Relaxed structures from a DFT study of Zn on Ga's site at the Ga core of the 90° Shockley partial in GaP (F-43m)

They can include metastable forms and reference structures, such as a clean host or a free molecule. Learned potentials proposed many of the starting structures, and made any amorphous part.

The defect in the dipole's cell (Ga287P288Zn, charge +1), relaxed in r2SCAN:
576
Lattice="18.8726 -18.9398 0.0166 21.1277 18.9398 -0.0294 0 0 15.4207" pbc="T T T"
P 19.645 -16.178 0.016
Ga 21.848 -15.376 0.021
P 15.072 -13.016 0.013
P 21.749 -13.015 0.012
Ga 17.305 -12.225 0.014
P 10.557 -9.863 0.023
P 17.276 -9.86 0.008
Ga 19.506 -9.073 0.006
P 19.544 -6.709 0.001
Ga 28.374 -5.959 0.017
Ga 8.28 -5.872 0.019
P 28.438 -3.592 0.011
P 8.21 -3.5 0.021
Ga 3.663 -2.757 0.021
Ga 1.059 0.399 0.022
Zn 13.855 0.628 -0.002
P 34.079 2.712 0.005
P 7.333 2.789 -0.004
Ga 36.306 3.561 -0.009
P 16.057 5.94 -0.006
P 22.678 5.923 -0.007
P 29.428 5.863 0.033
Ga 18.268 6.714 -0.01
Ga 24.92 6.705 0
Ga 31.675 6.684 0.002
P 11.668 9.056 -0.012
P 18.291 9.068 -0.002
P 24.957 9.073 -0.002
Ga 13.878 9.815 0.022
Ga 20.502 9.864 -0.008
Ga 27.195 9.868 0.011
P 20.465 12.225 -0.01
P 27.176 12.242 -0.002
Ga 16.05 12.944 -0.009
Ga 22.681 13.018 -0.011
P 22.573 15.38 -0.018
Ga 18.126 16.148 -0.02
P 3.314 -0.401 0.082
Ga 7.677 0.424 0.077
Ga 29.412 3.474 0.087
P 13.852 12.161 0.065
Ga 30.66 -2.893 0.222
P 31.263 -0.6 0.748
P 33.329 -0.601 1.642
Ga 10.659 0.642 1.726
P 11.769 -3.459 1.82
Ga 23.403 0.406 1.849
P 16.324 -16.173 1.938
Ga 18.542 -15.372 1.944
P 18.428 -13.015 1.939
P 25.038 -12.974 1.92
Ga 13.912 -12.258 1.942
Ga 20.645 -12.225 1.938
P 13.909 -9.872 1.936
P 20.613 -9.865 1.931
P 27.215 -9.848 1.915
Ga 16.155 -9.077 1.937
Ga 22.825 -9.068 1.93
Ga 29.438 -9.133 1.925
P 29.431 -6.801 1.932
P 16.196 -6.704 1.937
P 22.856 -6.711 1.924
P 9.447 -6.643 1.945
Ga 18.443 -5.919 1.929
Ga 25.071 -5.934 1.922
Ga 11.707 -5.847 1.886
P 18.569 -3.554 1.928
P 25.166 -3.573 1.915
Ga 33.752 -2.923 1.931
Ga 20.817 -2.752 1.916
Ga 27.38 -2.821 1.932
Ga 14.105 -2.729 1.9
P 27.706 -0.461 1.862
P 14.483 -0.399 1.939
P 21.137 -0.398 1.894
Ga 16.739 0.384 1.917
Ga 37.757 0.409 1.896
P 17.004 2.748 1.906
P 4.075 2.765 1.931
P 23.69 2.758 1.902
P 10.498 2.931 1.877
Ga 32.836 3.432 1.933
Ga 19.232 3.548 1.91
Ga 25.971 3.522 1.914
Ga 6.237 3.623 1.907
Ga 12.728 3.655 1.916
P 32.791 5.835 1.921
P 19.348 5.91 1.918
P 26.049 5.895 1.921
P 12.745 5.986 1.924
Ga 14.969 6.708 1.926
Ga 21.571 6.712 1.92
Ga 8.358 6.758 1.879
P 14.978 9.052 1.945
P 21.61 9.077 1.921
P 28.331 9.061 1.94
Ga 17.184 9.839 1.927
Ga 23.837 9.872 1.924
P 17.148 12.194 1.928
P 23.815 12.239 1.92
Ga 19.346 12.999 1.918
Ga 26.045 13.045 1.926
P 19.236 15.358 1.907
Ga 21.429 16.166 1.907
P 21.112 18.527 1.91
Ga 9.436 -9.039 1.955
Ga 31.628 -6.055 2.036
P 4.836 -3.526 1.954
Ga 7.069 -2.684 1.982
Ga 4.465 0.412 1.988
Ga 28.306 6.67 1.964
P 6.774 -0.32 2.11
P 30.488 2.654 2.065
P 31.588 -3.717 2.17
Ga 29.858 0.365 2.374
P 11.314 -0.397 3.691
Ga 26.598 0.385 3.74
Ga 34.302 0.385 3.716
Ga 26.112 -9.104 3.848
P 12.815 -6.647 3.843
Ga 21.772 -5.918 3.849
P 28.33 -3.766 3.846
P 21.892 -3.558 3.841
Ga 24.116 -2.766 3.838
Ga 10.721 -2.714 3.797
P 24.39 -0.408 3.809
P 36.599 -0.417 3.763
Ga 1.079 0.402 3.844
Ga 20.052 0.401 3.836
P 34.05 2.734 3.838
P 13.738 2.778 3.831
P 20.329 2.757 3.834
Ga 36.3 3.548 3.828
Ga 15.956 3.55 3.842
Ga 22.576 3.555 3.831
Ga 9.434 3.72 3.85
P 22.686 5.921 3.841
P 9.453 6.039 3.814
Ga 18.254 6.694 3.846
Ga 24.929 6.71 3.846
P 24.971 9.085 3.847
Ga 20.493 9.854 3.849
P 20.458 12.215 3.846
Ga 22.672 13.009 3.844
P 22.557 15.37 3.836
Ga 18.126 16.167 3.826
P 19.65 -16.178 3.869
Ga 21.853 -15.377 3.877
P 15.068 -13.028 3.865
P 21.744 -13.022 3.866
Ga 17.302 -12.234 3.864
Ga 23.944 -12.224 3.863
P 10.557 -9.873 3.876
P 17.278 -9.87 3.86
P 23.907 -9.874 3.856
Ga 19.508 -9.08 3.858
Ga 12.793 -9.04 3.859
P 26.116 -6.766 3.851
P 19.548 -6.717 3.851
Ga 28.336 -6.086 3.858
Ga 15.082 -5.888 3.862
Ga 8.331 -5.794 3.88
P 34.842 -3.621 3.875
P 15.175 -3.517 3.865
P 8.341 -3.377 3.888
Ga 3.638 -2.765 3.87
Ga 17.464 -2.748 3.85
P 3.312 -0.405 3.869
P 17.78 -0.395 3.87
Ga 13.534 0.421 3.891
P 27.069 2.715 3.866
P 7.265 2.897 3.863
P 16.039 5.907 3.853
P 29.422 5.855 3.918
Ga 31.676 6.67 3.857
Ga 11.668 6.757 3.852
P 11.663 9.088 3.853
P 18.282 9.051 3.851
Ga 13.885 9.806 3.881
Ga 27.212 9.893 3.86
P 13.869 12.141 3.922
P 27.214 12.283 3.851
Ga 16.05 12.961 3.862
Ga 29.397 3.467 3.983
Ga 30.446 -2.921 4.099
Ga 7.719 0.595 4.136
P 29.878 -0.614 4.642
Ga 9.914 0.597 5.264
P 27.802 -0.603 5.506
P 33.424 -0.467 5.692
Ga 23.373 0.417 5.749
Ga 37.733 0.398 5.703
P 10.515 2.842 5.708
P 21.126 18.538 5.739
P 16.302 -16.181 5.788
Ga 18.528 -15.385 5.795
P 18.42 -13.025 5.794
P 25.032 -12.974 5.806
Ga 13.947 -12.222 5.794
Ga 20.638 -12.234 5.794
P 20.606 -9.873 5.787
P 13.926 -9.849 5.783
P 27.214 -9.843 5.781
Ga 16.169 -9.07 5.785
Ga 22.817 -9.078 5.782
Ga 29.433 -9.112 5.801
Ga 9.437 -9.042 5.804
P 29.429 -6.776 5.807
P 16.209 -6.705 5.776
P 22.845 -6.722 5.779
P 9.447 -6.645 5.805
Ga 25.059 -5.958 5.778
Ga 18.452 -5.919 5.776
Ga 11.706 -5.838 5.79
P 4.798 -3.56 5.793
P 18.579 -3.557 5.765
P 25.133 -3.606 5.774
P 11.758 -3.444 5.797
Ga 27.342 -2.911 5.756
Ga 20.824 -2.754 5.767
Ga 33.734 -2.832 5.788
Ga 7.013 -2.705 5.802
Ga 14.083 -2.69 5.812
P 21.138 -0.4 5.757
Ga 4.287 0.399 5.835
Ga 16.679 0.4 5.814
P 4.056 2.765 5.796
P 17.018 2.754 5.773
P 23.671 2.767 5.767
Ga 19.246 3.545 5.765
Ga 25.938 3.549 5.767
Ga 32.919 3.538 5.805
Ga 6.225 3.62 5.812
Ga 12.717 3.598 5.765
P 12.748 5.946 5.763
P 19.351 5.909 5.772
P 26.038 5.914 5.781
P 32.841 5.905 5.783
Ga 14.962 6.699 5.785
Ga 21.575 6.705 5.77
Ga 28.292 6.694 5.819
Ga 8.356 6.758 5.759
P 14.978 9.045 5.805
P 21.608 9.068 5.774
P 28.326 9.076 5.795
Ga 17.186 9.829 5.779
Ga 23.834 9.858 5.775
P 17.156 12.181 5.779
P 23.802 12.222 5.771
Ga 19.348 13.006 5.771
Ga 26.027 13.02 5.774
P 19.236 15.369 5.758
Ga 21.432 16.174 5.762
Ga 31.637 -6.043 5.862
P 31.606 -3.701 5.947
P 6.476 -0.387 5.879
P 14.381 -0.333 5.926
P 30.683 2.701 5.925
Ga 31.285 0.407 6.229
P 9.771 -0.383 7.426
Ga 10.4 -2.681 7.634
P 24.543 -0.405 7.614
Ga 26.849 0.389 7.574
Ga 34.54 0.371 7.574
Ga 9.482 3.644 7.65
P 19.637 -16.18 7.728
Ga 21.838 -15.377 7.734
P 15.072 -13.019 7.725
P 21.744 -13.015 7.725
Ga 17.306 -12.229 7.724
Ga 23.937 -12.186 7.72
P 10.558 -9.864 7.734
P 17.279 -9.866 7.716
P 23.918 -9.836 7.713
Ga 12.801 -9.06 7.714
Ga 19.508 -9.075 7.715
Ga 26.13 -9.058 7.706
P 12.843 -6.681 7.695
P 19.547 -6.711 7.707
P 26.156 -6.707 7.71
Ga 28.374 -5.956 7.726
Ga 8.262 -5.886 7.732
Ga 15.103 -5.911 7.704
Ga 21.773 -5.915 7.706
P 28.438 -3.589 7.722
P 34.835 -3.646 7.702
P 8.174 -3.523 7.734
P 15.23 -3.549 7.692
P 21.897 -3.55 7.697
Ga 3.654 -2.758 7.733
Ga 17.5 -2.761 7.697
Ga 24.126 -2.752 7.694
P 17.84 -0.412 7.683
P 36.747 -0.423 7.665
Ga 1.052 0.397 7.735
Ga 20.069 0.404 7.676
P 27.106 2.735 7.67
P 34.079 2.711 7.715
P 7.328 2.778 7.709
P 20.334 2.759 7.695
P 13.811 2.889 7.7
Ga 16.005 3.61 7.702
Ga 22.573 3.563 7.695
Ga 36.307 3.559 7.702
P 22.679 5.922 7.703
P 29.428 5.862 7.743
P 9.456 5.982 7.668
P 16.072 5.951 7.71
Ga 11.668 6.724 7.69
Ga 18.278 6.722 7.703
Ga 24.92 6.703 7.71
Ga 31.675 6.683 7.712
P 11.666 9.059 7.698
P 18.295 9.074 7.709
P 24.953 9.069 7.708
Ga 13.877 9.816 7.733
Ga 20.505 9.867 7.702
Ga 27.189 9.86 7.722
P 20.465 12.227 7.7
P 27.163 12.23 7.708
Ga 16.05 12.945 7.702
Ga 22.679 13.018 7.7
P 22.567 15.378 7.693
Ga 18.128 16.149 7.691
P 3.301 -0.403 7.795
Ga 7.572 0.394 7.791
Ga 29.411 3.474 7.796
P 13.852 12.162 7.776
Ga 30.66 -2.892 7.932
Ga 13.38 0.59 7.918
P 31.263 -0.599 8.459
Ga 11.167 0.596 9.016
P 33.33 -0.601 9.352
P 11.777 -3.431 9.507
P 10.554 2.84 9.547
P 25.037 -12.98 9.631
P 13.91 -9.873 9.646
P 20.612 -9.865 9.643
P 27.213 -9.848 9.625
Ga 16.157 -9.083 9.643
Ga 22.823 -9.066 9.642
Ga 29.434 -9.129 9.634
P 29.429 -6.797 9.641
P 16.203 -6.713 9.637
P 22.855 -6.708 9.636
Ga 18.447 -5.923 9.635
Ga 25.07 -5.931 9.634
Ga 11.712 -5.822 9.589
P 18.579 -3.558 9.63
P 25.164 -3.569 9.626
Ga 33.752 -2.923 9.642
Ga 20.825 -2.751 9.623
Ga 27.378 -2.819 9.642
Ga 14.131 -2.706 9.599
P 27.702 -0.459 9.571
P 14.649 -0.389 9.628
P 21.16 -0.398 9.591
Ga 16.845 0.395 9.632
Ga 23.418 0.408 9.552
Ga 37.761 0.409 9.612
P 4.067 2.761 9.642
P 17.044 2.758 9.625
P 23.694 2.761 9.613
Ga 32.836 3.431 9.643
Ga 25.974 3.524 9.624
Ga 6.233 3.612 9.611
Ga 19.257 3.557 9.627
Ga 12.716 3.682 9.604
P 32.791 5.834 9.632
P 19.359 5.917 9.63
P 26.051 5.897 9.632
P 12.762 6.006 9.63
Ga 14.98 6.722 9.637
Ga 21.578 6.716 9.631
Ga 8.357 6.757 9.586
P 21.612 9.079 9.632
P 28.334 9.064 9.65
Ga 17.189 9.847 9.638
Ga 23.838 9.872 9.635
P 17.151 12.2 9.639
P 23.812 12.238 9.631
Ga 19.349 13.002 9.63
Ga 26.04 13.041 9.638
P 19.237 15.361 9.619
Ga 21.431 16.168 9.621
P 21.119 18.529 9.632
P 16.324 -16.173 9.651
Ga 18.541 -15.374 9.658
P 18.428 -13.016 9.651
Ga 13.912 -12.259 9.653
Ga 20.643 -12.225 9.651
Ga 9.439 -9.033 9.665
P 9.452 -6.636 9.652
Ga 31.627 -6.054 9.746
P 4.826 -3.533 9.666
Ga 7.057 -2.692 9.701
Ga 4.445 0.407 9.71
Ga 28.308 6.673 9.675
P 14.985 9.063 9.655
P 6.732 -0.336 9.84
P 30.487 2.655 9.776
P 31.587 -3.716 9.88
Ga 29.856 0.366 10.084
P 11.343 -0.348 11.238
Ga 34.301 0.386 11.427
P 12.817 -6.64 11.546
Ga 10.761 -2.643 11.486
P 24.389 -0.405 11.524
P 36.599 -0.416 11.476
Ga 13.564 0.391 11.529
Ga 20.112 0.402 11.547
Ga 26.597 0.386 11.452
P 34.05 2.734 11.549
P 13.747 2.769 11.511
Ga 15.956 3.548 11.546
Ga 36.299 3.549 11.54
Ga 22.586 3.56 11.546
Ga 9.465 3.685 11.473
P 9.461 6.016 11.504
Ga 11.666 6.764 11.547
P 22.56 15.371 11.55
Ga 18.126 16.168 11.538
P 19.652 -16.178 11.584
Ga 21.855 -15.378 11.588
P 15.067 -13.028 11.576
P 21.745 -13.022 11.579
Ga 17.302 -12.233 11.576
Ga 23.945 -12.225 11.57
P 10.558 -9.87 11.586
P 17.278 -9.869 11.571
P 23.906 -9.873 11.567
Ga 19.507 -9.079 11.569
Ga 26.112 -9.104 11.558
Ga 12.793 -9.034 11.566
P 26.114 -6.765 11.562
P 19.547 -6.715 11.563
Ga 28.335 -6.085 11.569
Ga 15.089 -5.898 11.558
Ga 21.77 -5.916 11.561
Ga 8.341 -5.78 11.586
P 28.328 -3.765 11.557
P 21.891 -3.554 11.553
P 34.842 -3.62 11.586
P 15.197 -3.536 11.551
P 8.366 -3.363 11.589
Ga 3.643 -2.766 11.585
Ga 17.484 -2.754 11.555
Ga 24.116 -2.763 11.55
P 3.327 -0.404 11.608
P 17.874 -0.408 11.569
Ga 1.088 0.402 11.571
P 27.07 2.716 11.578
P 20.345 2.761 11.552
P 7.282 2.885 11.558
P 16.045 5.908 11.561
P 22.693 5.925 11.554
P 29.423 5.857 11.629
Ga 18.258 6.696 11.556
Ga 24.934 6.714 11.557
Ga 31.676 6.673 11.568
P 11.662 9.094 11.56
P 18.285 9.054 11.561
P 24.975 9.089 11.558
Ga 13.885 9.809 11.589
Ga 20.496 9.856 11.56
Ga 27.217 9.899 11.57
P 13.869 12.144 11.632
P 20.46 12.217 11.557
P 27.222 12.289 11.56
Ga 16.05 12.962 11.573
Ga 22.674 13.011 11.556
Ga 29.397 3.468 11.694
Ga 30.444 -2.921 11.81
Ga 7.735 0.581 11.83
P 29.876 -0.613 12.353
Ga 9.986 0.641 12.848
P 27.8 -0.604 13.218
P 33.421 -0.467 13.401
Ga 37.732 0.399 13.416
P 10.517 2.872 13.386
Ga 12.716 3.612 13.422
Ga 8.366 6.748 13.448
P 16.303 -16.18 13.5
Ga 18.529 -15.383 13.507
P 18.42 -13.023 13.506
P 25.04 -12.976 13.511
Ga 13.946 -12.219 13.503
Ga 20.638 -12.232 13.505
P 20.605 -9.871 13.499
P 27.218 -9.851 13.486
P 13.925 -9.846 13.492
Ga 16.168 -9.066 13.496
Ga 22.817 -9.076 13.492
Ga 29.434 -9.113 13.51
Ga 9.44 -9.036 13.513
P 29.429 -6.777 13.517
P 16.207 -6.701 13.486
P 22.844 -6.721 13.49
P 9.454 -6.638 13.511
Ga 25.059 -5.958 13.489
Ga 18.451 -5.918 13.489
Ga 11.711 -5.825 13.492
P 4.816 -3.553 13.504
P 18.58 -3.557 13.482
P 25.131 -3.605 13.486
P 11.775 -3.429 13.49
Ga 27.341 -2.912 13.468
Ga 20.825 -2.753 13.483
Ga 33.733 -2.832 13.498
Ga 7.041 -2.712 13.502
Ga 14.113 -2.723 13.497
P 14.491 -0.397 13.493
P 21.147 -0.4 13.489
Ga 16.749 0.383 13.472
Ga 23.379 0.418 13.472
P 17.01 2.748 13.482
P 4.072 2.767 13.505
P 23.675 2.769 13.483
Ga 19.239 3.546 13.477
Ga 32.919 3.539 13.516
Ga 6.242 3.62 13.501
Ga 25.94 3.551 13.481
P 19.352 5.909 13.483
P 26.04 5.917 13.493
P 32.841 5.906 13.493
P 12.747 5.957 13.457
Ga 14.962 6.703 13.486
Ga 21.575 6.706 13.481
Ga 28.294 6.698 13.531
P 14.979 9.048 13.513
P 21.61 9.07 13.485
P 28.329 9.081 13.505
Ga 17.187 9.83 13.488
Ga 23.837 9.861 13.486
P 17.156 12.182 13.49
P 23.808 12.227 13.482
Ga 19.348 13.006 13.482
Ga 26.036 13.026 13.483
P 19.237 15.37 13.47
Ga 21.432 16.174 13.475
P 21.123 18.538 13.455
Ga 31.636 -6.043 13.572
P 6.548 -0.387 13.617
Ga 4.336 0.404 13.565
P 30.683 2.701 13.636
P 31.605 -3.702 13.657
Ga 31.283 0.407 13.939
P 10.017 -0.322 15.156
P 24.542 -0.406 15.336
Ga 26.848 0.389 15.289
Ga 34.536 0.371 15.283
Ga 9.472 3.664 15.32
Ga 23.941 -12.186 15.425
P 23.92 -9.837 15.421
Ga 12.801 -9.057 15.423
Ga 26.133 -9.064 15.412
P 12.84 -6.678 15.402
P 26.157 -6.712 15.418
Ga 15.102 -5.91 15.419
Ga 21.772 -5.915 15.419
P 34.834 -3.648 15.412
P 15.224 -3.548 15.412
P 21.895 -3.55 15.413
Ga 17.494 -2.76 15.412
Ga 24.125 -2.753 15.408
Ga 10.455 -2.678 15.36
P 17.812 -0.409 15.41
P 36.741 -0.424 15.373
Ga 20.049 0.402 15.401
P 27.107 2.735 15.382
P 20.324 2.757 15.407
P 13.734 2.895 15.389
Ga 15.958 3.597 15.402
Ga 22.567 3.563 15.407
P 9.46 5.994 15.375
Ga 11.675 6.721 15.392
